Relaxed point defects in VNTi3C3 (Pm-3m)

Each is one defect in a periodic cell, named by the atoms that it adds and removes. Nearby atoms may have rearranged, and its site needn't be the most stable one. Unless it was free, the lattice is the bulk crystal's, which may come from another functional.

Cu in place of one Ti atom (C27CuN9Ti26V9), relaxed in r2SCAN:
72
Lattice="0 -4.2533 -8.5066 -8.5066 0 4.2533 -4.2533 8.5066 0" pbc="T T T"
C -2.121 -0.01 -8.496
Ti -4.305 -2.133 -6.384
N -2.24 -2.127 -6.379
C -4.261 0.001 -6.379
Ti -2.122 -0.04 -6.38
N -6.379 2.128 -6.371
Ti -4.254 2.106 -6.369
C -4.249 4.245 -6.377
Ti -6.385 4.285 -6.374
C -8.506 -2.122 -4.264
C -4.25 -2.125 -4.252
Ti -2.105 -2.124 -4.285
V -4.247 -0.034 -4.259
C -2.116 -0.008 -4.264
Ti -6.376 2.128 -4.252
C -4.249 2.124 -4.256
C -6.367 4.265 -4.26
V -4.247 4.309 -4.3
V -8.502 -4.209 -4.188
Ti -6.394 -2.125 -4.219
V -8.507 -0.051 -4.204
C -6.386 -0.008 -4.244
Ti -10.625 2.128 -4.224
C -8.504 2.133 -4.249
C -10.637 4.265 -4.24
V -8.506 4.291 -4.246
Cu -8.502 -2.125 -2.126
N -6.26 -2.123 -2.125
C -8.504 0.012 -2.127
Ti -6.368 -0.027 -2.13
C -4.238 0.006 -2.125
Ti -2.101 0.008 -2.127
N -10.63 2.129 -2.125
N -6.374 2.129 -2.133
Ti -4.242 2.134 -2.145
N -2.124 2.128 -2.132
Ti -8.498 2.151 -2.135
Ti -10.631 4.298 -2.124
C -8.492 4.256 -2.125
Ti -6.349 4.269 -2.134
C -4.246 4.258 -2.118
Ti -8.447 6.39 -2.12
N -6.356 6.388 -2.123
Ti -4.237 6.39 -2.089
V -8.505 -0.04 -0.063
C -6.381 -0.007 -0.011
V -4.25 0.002 0.002
C -2.119 0.011 0.013
Ti -10.635 2.129 -0.027
C -8.505 2.135 -0.008
Ti -6.39 2.12 -0.028
C -4.26 2.127 -0.004
Ti -2.125 2.125 0.025
V -4.252 4.235 0.025
C -10.632 4.267 -0.009
V -8.501 4.275 -0.022
C -6.377 4.255 0.001
C -12.753 6.379 0.013
Ti -10.628 6.386 -0.023
C -8.493 6.383 0.007
Ti -6.363 6.391 0.031
C -4.248 6.375 0.01
C -8.503 0.002 2.128
Ti -6.399 -0.004 2.129
C -4.261 -0.002 2.127
Ti -8.516 2.12 2.092
N -6.397 2.123 2.126
Ti -6.404 4.241 2.137
Ti -10.63 4.255 2.128
C -8.507 4.253 2.12
N -10.629 6.382 2.134
Ti -8.512 6.376 2.147

Cu in place of one V atom (C27CuN9Ti27V8), relaxed in r2SCAN:
72
Lattice="0 -4.2533 -8.5066 -8.5066 0 4.2533 -4.2533 8.5066 0" pbc="T T T"
C -4.25 -4.251 -6.379
Ti -4.249 -2.139 -6.375
N -2.118 -2.13 -6.384
Ti -6.377 0.002 -6.379
C -4.25 -0.008 -6.375
Ti -2.127 0.001 -6.393
N -6.37 2.132 -6.381
Ti -4.246 2.143 -6.391
Ti -6.353 4.255 -6.396
C -4.248 4.255 -6.297
Ti -6.39 -2.136 -4.256
C -4.24 -2.121 -4.252
Ti -2.108 -2.122 -4.253
C -8.503 -2.043 -4.255
C -10.631 0.002 -4.252
V -8.506 0.048 -4.257
C -6.374 0.01 -4.257
V -4.244 -0.004 -4.258
C -2.127 0.003 -4.263
C -8.494 2.137 -4.256
Ti -6.36 2.136 -4.255
Ti -10.647 2.152 -4.252
C -10.547 4.258 -4.252
V -8.458 4.26 -4.257
C -4.245 2.126 -4.244
Cu -12.743 4.259 -4.249
C -6.368 4.259 -4.243
V -4.244 4.261 -4.205
Ti -8.503 -2.141 -2.149
N -6.381 -2.128 -2.132
Ti -4.251 -2.125 -2.125
C -8.507 0.011 -2.135
Ti -6.383 -0.002 -2.141
C -4.258 -0.003 -2.128
Ti -2.112 -0.002 -2.111
N -10.633 2.135 -2.13
Ti -8.507 2.145 -2.133
N -6.377 2.129 -2.126
Ti -4.246 2.112 -2.119
N -2.121 2.122 -2.122
C -4.246 4.246 -2.116
Ti -10.642 4.259 -2.139
C -8.496 4.26 -2.122
Ti -6.369 4.258 -2.109
N -6.373 6.384 -2.119
Ti -4.251 6.399 -2.101
C -8.503 -2.125 0.001
V -8.508 -0.002 -0.046
C -6.387 -0.002 -0.008
V -4.296 -0.002 0.006
C -2.207 -0.001 0
Ti -10.63 2.128 0.001
C -8.508 2.131 -0.007
Ti -6.393 2.122 0.005
C -4.26 2.119 0.005
Ti -2.106 2.104 0.001
C -6.379 4.247 0.006
V -4.243 4.208 0.006
C -10.626 4.255 0.011
V -8.51 4.26 0.007
C -4.251 6.299 0.004
Ti -10.644 6.379 0.003
C -8.514 6.378 0.001
Ti -6.363 6.393 0.005
C -8.507 0.002 2.046
Ti -6.401 0.003 2.144
Ti -8.508 2.114 2.139
N -6.384 2.125 2.131
Ti -10.626 4.256 2.143
C -8.503 4.265 2.124
N -10.635 6.387 2.134
Ti -8.504 6.397 2.125

Cu in place of one C atom (C26CuN9Ti27V9), relaxed in r2SCAN:
72
Lattice="0 -4.2533 -8.5066 -8.5066 0 4.2533 -4.2533 8.5066 0" pbc="T T T"
Ti -4.262 -2.137 -6.368
N -2.125 -2.125 -6.378
C -4.25 0.002 -6.379
Ti -2.121 -0.016 -6.364
N -6.375 2.129 -6.379
Ti -4.238 2.141 -6.39
C -8.504 4.256 -6.368
Ti -6.376 4.255 -6.379
C -4.249 4.254 -6.389
C -8.501 -2.136 -4.254
C -4.249 -2.136 -4.252
Ti -2.113 -2.102 -4.256
C -0.001 -2.123 -4.253
Ti -6.372 -1.939 -4.251
V -8.503 0.002 -4.252
C -6.377 0.031 -4.256
V -4.216 0.016 -4.258
C -2.122 0 -4.254
Ti -10.634 1.943 -4.253
Cu -10.629 4.255 -4.252
C -6.342 4.259 -4.25
C -8.505 2.14 -4.25
Ti -6.365 2.11 -4.247
C -4.252 2.127 -4.249
Ti -2.12 2.119 -4.234
V -8.285 4.261 -4.247
V -4.287 4.256 -4.234
Ti -2.131 0.004 -2.152
Ti -8.494 -2.14 -2.142
N -6.374 -2.12 -2.122
C -8.505 0.002 -2.124
Ti -6.376 0.019 -2.11
C -4.246 0.005 -2.124
N -10.632 2.124 -2.119
Ti -8.516 2.142 -2.136
N -6.37 2.132 -2.125
Ti -4.25 2.129 -2.125
N -2.129 2.126 -2.126
C -8.502 4.255 -2.136
Ti -6.369 4.253 -2.099
C -4.254 4.252 -2.127
Ti -8.505 6.37 -2.14
N -6.376 6.382 -2.125
Ti -4.248 6.393 -2.111
Ti -10.626 4.254 -1.935
V -8.541 -0.009 -0.022
C -6.384 0.003 -0.029
V -4.213 0.001 -0.017
C -2.157 -0.002 0
V -0.214 -0.003 -0.004
C -8.503 2.129 0.001
Ti -6.38 2.139 -0.017
C -4.248 2.131 -0.002
Ti -2.135 2.147 -0.003
V -4.284 4.242 0.007
C -2.123 4.227 0.005
C -10.622 4.254 0.031
V -8.466 4.267 0.024
C -6.377 4.257 0.004
Ti -10.63 6.382 0.001
C -8.499 6.38 0.002
Ti -6.386 6.359 0.005
C -4.251 6.394 0.001
Ti -6.38 0.003 1.938
C -8.505 0.003 2.139
Ti -8.49 2.115 2.139
N -6.374 2.133 2.122
Ti -10.631 4.238 2.113
C -8.502 4.255 2.126
Ti -6.379 4.273 2.114
N -10.632 6.377 2.125
Ti -8.512 6.397 2.145

Cu in place of one N atom (C27CuN8Ti27V9), relaxed in r2SCAN:
72
Lattice="0 -4.2533 -8.5066 -8.5066 0 4.2533 -4.2533 8.5066 0" pbc="T T T"
C -4.25 -4.252 -6.379
Ti -4.236 -2.127 -6.398
N -2.167 -2.131 -6.383
C -4.254 0.001 -6.388
Ti -2.142 0.016 -6.376
N -6.379 2.13 -6.377
Ti -4.271 2.113 -6.371
Ti -6.4 4.235 -6.378
C -4.253 4.253 -6.38
Ti -6.379 -2.122 -4.455
C -8.506 -2.124 -4.255
C -4.254 -2.124 -4.253
Ti -2.123 -2.125 -4.252
C -6.376 0.005 -4.255
C -2.123 0.001 -4.251
Ti -10.627 2.11 -4.266
C -8.503 2.129 -4.252
C -4.25 2.128 -4.252
Ti -6.378 2.152 -4.273
C -6.376 4.256 -4.253
V -4.209 4.287 -4.287
V -8.47 -4.217 -4.211
V -8.468 -0.039 -4.22
V -4.291 -0.03 -4.217
Ti -2.122 2.105 -4.231
C -10.63 4.254 -4.248
V -8.543 4.295 -4.212
Ti -8.706 -2.127 -2.128
Cu -6.376 -2.125 -2.125
C -8.504 -0.002 -2.126
C -4.248 0.004 -2.125
Ti -2.1 0.022 -2.127
Ti -6.374 0.205 -2.128
N -10.634 2.085 -2.119
Ti -8.503 2.129 -2.125
Ti -4.229 2.144 -2.133
N -2.122 2.127 -2.127
N -6.373 2.172 -2.131
Ti -10.633 4.053 -2.123
Ti -6.358 4.241 -2.128
C -8.502 4.26 -2.125
C -4.245 4.256 -2.115
Ti -8.3 6.384 -2.123
N -6.333 6.388 -2.122
Ti -4.264 6.384 -2.107
V -8.463 -0.038 -0.039
C -6.376 0.003 -0.003
V -4.283 -0.034 -0.04
C -2.123 0.002 0.001
C -8.504 2.13 0.001
Ti -6.379 2.148 0.015
C -4.251 2.138 -0.003
Ti -2.139 2.121 -0.02
C -10.631 4.252 0.004
V -8.539 4.296 -0.03
C -6.367 4.26 0
V -4.248 4.257 0.001
C -2.133 4.251 0.002
C -12.752 6.381 0.003
C -8.501 6.381 0.004
Ti -6.361 6.389 0.022
C -4.248 6.372 0.006
Ti -10.628 6.379 0.204
C -8.503 0.003 2.128
Ti -6.376 0.002 2.128
Ti -8.524 2.127 2.105
N -6.382 2.133 2.084
Ti -10.622 4.234 2.143
C -8.503 4.255 2.128
Ti -6.384 4.276 2.112
N -10.624 6.378 2.171
Ti -8.483 6.383 2.151
